Relaxed point defects in GaAl7N8 (Cm)

Each is one defect in a periodic cell, named by the atoms that it adds and removes. Nearby atoms may have rearranged, and its site needn't be the most stable one. Unless it was free, the lattice is the bulk crystal's, which may come from another functional.

Sr in place of one Ga atom (Al28Ga3N32Sr, charge -1), loosely relaxed in r2SCAN:
64
Lattice="-5.009 -6.2308 -5.3956 5.009 -6.2308 5.3956 -5.0095 -6.2308 5.397" pbc="T T T"
Al -4.979 -7.853 -2.656
N -4.358 -9.401 -1.794
Al -2.472 -9.365 -1.79
Al -7.516 -9.349 -1.807
N -4.417 -6.229 -1.823
Al -2.514 -6.229 -1.804
Al -2.471 -3.095 -1.789
N -6.948 -12.461 0.004
Al -4.965 -12.461 0.011
Ga -5.023 -9.358 -0.012
N -1.884 -9.366 0.011
N -6.946 -9.318 -0.02
Al -4.982 -6.23 -0.018
N -1.959 -6.23 -0.002
N -1.884 -3.093 0.012
N -4.38 -7.784 0.844
Al -7.467 -10.856 0.941
Al -2.59 -10.887 0.919
Al -2.497 -7.8 0.892
N 0.632 -7.761 0.909
Al -2.497 -4.66 0.892
N 0.631 -4.699 0.91
N -4.473 -10.904 0.966
N 0.748 -10.586 1.093
N 0.748 -1.874 1.094
Al -4.976 -7.788 2.616
Al -5.009 -14.022 2.739
N -1.889 -14.024 2.694
Al -5.008 -10.899 2.739
N -1.888 -10.896 2.693
Al 0.031 -10.837 2.739
N -1.867 -7.827 2.672
Al 0.008 -7.797 2.676
Al 0.008 -4.663 2.677
N -1.867 -4.632 2.671
N -6.883 -14.019 2.751
N -6.882 -10.901 2.75
N -4.236 -6.23 3.193
Al -2.432 -6.23 3.527
N -4.412 -15.594 3.602
N -4.36 -12.461 3.559
Al -2.462 -12.46 3.589
N -4.412 -9.327 3.603
Al -2.507 -9.342 3.588
N 0.651 -9.29 3.602
N 0.515 -6.23 3.556
Al 2.408 -6.23 3.569
Al -4.974 -15.527 5.429
Ga -5.017 -12.461 5.382
N -1.876 -12.46 5.388
Al -4.974 -9.395 5.43
N -1.938 -9.372 5.375
Ga -0.015 -9.332 5.383
N 2.648 -6.229 5.39
N 0.628 -10.905 6.239
Al -2.493 -14.005 6.29
Al -2.493 -10.916 6.291
Al -2.458 -7.835 6.338
Al 2.418 -7.802 6.315
N 0.536 -7.787 6.362
Al 0.034 -10.903 8.011
N -1.885 -14.001 8.089
N -1.885 -10.921 8.089
Sr -0.004 -12.46 10.77

Sr in place of one Ga atom (Al28Ga3N32Sr, charge +1, atomic moments summing to 1.5 μB), loosely relaxed in r2SCAN:
64
Lattice="-5.009 -6.2308 -5.3956 5.009 -6.2308 5.3956 -5.0095 -6.2308 5.397" pbc="T T T"
Al -5.022 -7.851 -2.595
N -4.362 -9.398 -1.811
Al -2.473 -9.371 -1.796
N -4.418 -6.23 -1.838
Al -2.506 -6.23 -1.8
Al -2.472 -3.089 -1.796
N -6.977 -12.46 0.005
N -1.897 -9.364 0.007
N -6.947 -9.32 -0.026
Ga -5.015 -9.35 -0.014
Al -4.991 -6.23 -0.009
N -1.958 -6.23 -0.001
N -1.897 -3.096 0.007
Sr -9.927 -12.459 0.055
N -4.47 -10.912 0.949
Al -2.585 -10.892 0.906
Al -7.382 -10.847 0.945
N -4.386 -7.778 0.857
Al -2.504 -7.796 0.895
N 0.634 -7.781 0.911
Al -2.504 -4.664 0.895
N 0.634 -4.68 0.911
N 0.763 -10.526 1.12
N 0.762 -1.932 1.12
Al -5.001 -7.791 2.621
N -6.884 -14.022 2.746
Al -5.003 -14.02 2.73
N -1.899 -14.024 2.685
N -6.884 -10.9 2.746
Al -5.003 -10.901 2.73
N -1.899 -10.897 2.684
N -1.875 -7.819 2.675
Al 0.002 -7.787 2.68
Al 0.002 -4.673 2.68
N -1.875 -4.64 2.674
Al -0.014 -10.841 2.802
N -4.275 -6.229 3.256
Al -2.432 -6.229 3.518
N -4.418 -15.598 3.597
Al -2.514 -15.584 3.58
N -4.37 -12.461 3.559
Al -2.478 -12.461 3.587
N -4.418 -9.323 3.596
Al -2.514 -9.337 3.579
N 0.648 -9.294 3.583
N 0.528 -6.23 3.559
Al 2.428 -6.23 3.566
Al -5.021 -15.483 5.377
Ga -5.024 -12.461 5.38
N -1.882 -12.46 5.379
Al -5.02 -9.437 5.378
N -1.939 -9.37 5.369
Ga -0.006 -9.34 5.381
Al 0.041 -6.23 5.39
N 2.757 -6.23 5.383
Al -2.484 -14 6.285
Al -2.485 -10.921 6.285
N 0.623 -10.912 6.251
Al -2.377 -7.844 6.34
N 0.539 -7.778 6.344
Al 2.426 -7.799 6.302
Al 0.008 -10.899 8.015
N -1.893 -14.003 8.082
N -1.893 -10.918 8.082

Sr in place of one Ga atom (Al28Ga3N32Sr, charge +3), loosely relaxed in r2SCAN:
64
Lattice="-5.009 -6.2308 -5.3956 5.009 -6.2308 5.3956 -5.0095 -6.2308 5.397" pbc="T T T"
Al -4.982 -7.798 -2.698
N -4.352 -9.372 -1.845
Al -2.478 -9.335 -1.78
N -4.43 -6.239 -1.753
Al -2.535 -6.235 -1.764
Ga -4.997 -9.368 -0.108
N -2.442 -12.452 -0.004
N -1.897 -9.357 0.037
N -6.942 -9.316 0.016
Ga -0.033 -6.275 0.025
N -1.971 -6.225 0.033
N -1.885 -3.097 0.034
N -6.696 -12.543 0.105
Al -4.78 -12.485 0.052
Al 0.036 -3.255 0.124
Al -7.226 -10.972 0.883
Al -2.574 -10.875 0.933
N 0.573 -7.886 0.949
N -4.38 -7.781 0.879
Al -2.501 -7.779 0.939
Al -2.507 -4.666 0.934
N -4.477 -10.836 1.017
N 0.646 -4.757 0.961
N 0.708 -1.769 1.025
Al -5.249 -8.391 2.303
N -1.866 -13.976 2.71
Al -5.063 -13.91 2.687
N -6.949 -10.894 2.729
N -1.928 -10.881 2.715
Al -0.071 -7.829 2.698
N -1.89 -4.589 2.715
Al -0.006 -4.642 2.685
N -6.923 -13.996 2.762
Al -5.039 -10.968 2.787
N -1.975 -7.762 2.753
Al -0.142 -10.921 3.056
N -4.411 -15.36 3.542
N 0.44 -6.239 3.54
Al 2.295 -6.193 3.539
Al -2.511 -15.483 3.59
Al -2.504 -12.473 3.623
N -4.381 -12.444 3.607
Al -2.561 -9.316 3.637
N 0.592 -9.349 3.583
Al 2.464 -9.369 3.656
N -4.475 -9.35 3.651
Al -2.112 -6.161 3.721
N -3.857 -5.241 4.202
Sr -5.321 -6.922 4.683
Al -5.05 -15.479 5.266
N -3.967 -17.153 5.376
N -1.91 -12.48 5.423
N -1.969 -9.389 5.411
Al -0.019 -12.478 5.462
Ga -0.05 -9.349 5.453
Al -2.574 -14.012 6.284
Al -2.481 -10.935 6.328
N 0.614 -10.958 6.368
Al -2.467 -7.814 6.354
N 0.577 -7.831 6.364
Al 2.419 -7.818 6.377
N -1.936 -14.024 8.108
Al 0.012 -10.644 8.086
N -1.851 -10.935 8.151

Sr in place of one Ga atom (Al28Ga3N32Sr, atomic moments summing to 0.7 μB), loosely relaxed in r2SCAN:
64
Lattice="-5.009 -6.2308 -5.3956 5.009 -6.2308 5.3956 -5.0095 -6.2308 5.397" pbc="T T T"
Sr -4.92 -6.252 -5.265
Al -5.008 -7.864 -2.617
N -4.42 -6.229 -1.851
N -4.359 -9.402 -1.801
Al -2.471 -9.369 -1.796
Al -2.511 -6.228 -1.813
Al -2.474 -3.089 -1.8
N -6.983 -12.46 0.012
Al -4.986 -12.46 0.001
N -1.894 -9.357 0.005
N -6.94 -9.309 -0.03
Ga -5.014 -9.347 -0.005
Al -4.986 -6.229 -0.021
N -1.963 -6.228 -0.012
N -1.895 -3.1 0.004
N -4.468 -10.913 0.947
Al -2.58 -10.893 0.902
Al -7.425 -10.834 0.937
N -4.383 -7.771 0.858
Al -2.501 -7.793 0.892
N 0.63 -7.755 0.912
Al -2.503 -4.665 0.893
N 0.632 -4.701 0.914
N 0.751 -10.514 1.096
N 0.761 -1.966 1.11
Al -4.991 -7.777 2.635
N -6.884 -14.022 2.741
Al -5.003 -14.018 2.725
N -1.893 -14.024 2.682
N -6.884 -10.897 2.74
Al -5.004 -10.901 2.722
N -1.892 -10.894 2.683
N -1.876 -7.815 2.674
Al 0.005 -7.782 2.683
Al 0.005 -4.677 2.685
N -1.876 -4.642 2.675
Al 0.004 -10.824 2.766
N -4.287 -6.228 3.286
Al -2.462 -6.229 3.528
N -4.415 -15.587 3.594
Al -2.512 -15.581 3.58
N -4.366 -12.459 3.55
Al -2.472 -12.458 3.581
N -4.415 -9.332 3.594
Al -2.511 -9.338 3.58
N 0.649 -9.288 3.595
N 0.533 -6.229 3.572
Al 2.441 -6.229 3.575
Al -5.005 -15.486 5.39
Ga -5.026 -12.461 5.368
N -1.876 -12.46 5.374
Al -5.009 -9.442 5.385
N -1.931 -9.381 5.366
Ga -0.004 -9.343 5.388
N 2.741 -6.229 5.387
Al -2.49 -13.997 6.285
Al -2.488 -10.925 6.286
N 0.625 -10.917 6.254
Al -2.401 -7.855 6.333
N 0.539 -7.775 6.343
Al 2.425 -7.796 6.298
Al 0.018 -10.91 8.031
N -1.892 -14.004 8.079
N -1.892 -10.915 8.08

Sr in place of one Ga atom (Al28Ga3N32Sr, charge +2, atomic moments summing to 2.2 μB), relaxed in r2SCAN:
64
Lattice="-5.009 -6.2308 -5.3956 5.009 -6.2308 5.3956 -5.0095 -6.2308 5.397" pbc="T T T"
Al -5.006 -7.835 -2.623
Al -7.51 -9.35 -1.798
N -4.359 -9.382 -1.805
Al -2.476 -9.351 -1.792
N -4.415 -6.23 -1.827
Al -2.507 -6.23 -1.805
Al -2.477 -3.108 -1.793
N -7.012 -12.46 0.002
Al -5.034 -12.461 0.009
Ga -5.012 -9.352 -0.017
N -1.89 -9.357 0.006
N -6.937 -9.324 -0.01
Al -4.987 -6.229 -0.018
N -1.95 -6.229 -0.006
N -1.89 -3.102 0.006
N -4.456 -10.933 0.943
N -4.37 -7.769 0.87
Al -2.483 -7.787 0.892
N 0.64 -7.773 0.923
Al -2.484 -4.672 0.892
N 0.64 -4.686 0.923
Al -7.44 -10.845 0.95
Al -2.578 -10.829 0.951
N 0.72 -10.583 1.075
N 0.721 -1.878 1.076
Al -5.019 -7.863 2.602
N -6.88 -14.019 2.736
Al -5.002 -14.005 2.739
N -1.893 -14.024 2.698
N -6.88 -10.902 2.736
Al -5.002 -10.916 2.739
N -1.893 -10.897 2.698
N -1.868 -7.82 2.679
Al 0.012 -7.809 2.684
Al 0.011 -4.651 2.684
N -1.868 -4.64 2.679
Al 0.003 -10.855 2.771
N -4.246 -6.23 3.161
Al -2.36 -6.23 3.521
Al 2.401 -6.23 3.509
N -4.409 -15.588 3.603
N -4.359 -12.46 3.568
Al -2.471 -12.46 3.601
N -4.409 -9.333 3.603
Al -2.501 -9.34 3.597
N 0.65 -9.309 3.591
N 0.518 -6.23 3.591
Al -5.007 -15.492 5.396
Ga -5.017 -12.461 5.383
N -1.873 -12.46 5.392
Al -5.007 -9.43 5.396
N -1.929 -9.366 5.386
Ga -0.003 -9.338 5.378
Sr -4.955 -6.231 5.36
N 2.685 -6.229 5.394
Al -2.484 -14.001 6.284
Al -2.484 -10.92 6.284
N 0.639 -10.921 6.266
Al 2.431 -7.861 6.346
Al -2.43 -7.844 6.346
N 0.552 -7.757 6.339
Al -0.01 -10.827 7.997
N -1.89 -14.003 8.099
N -1.89 -10.917 8.099
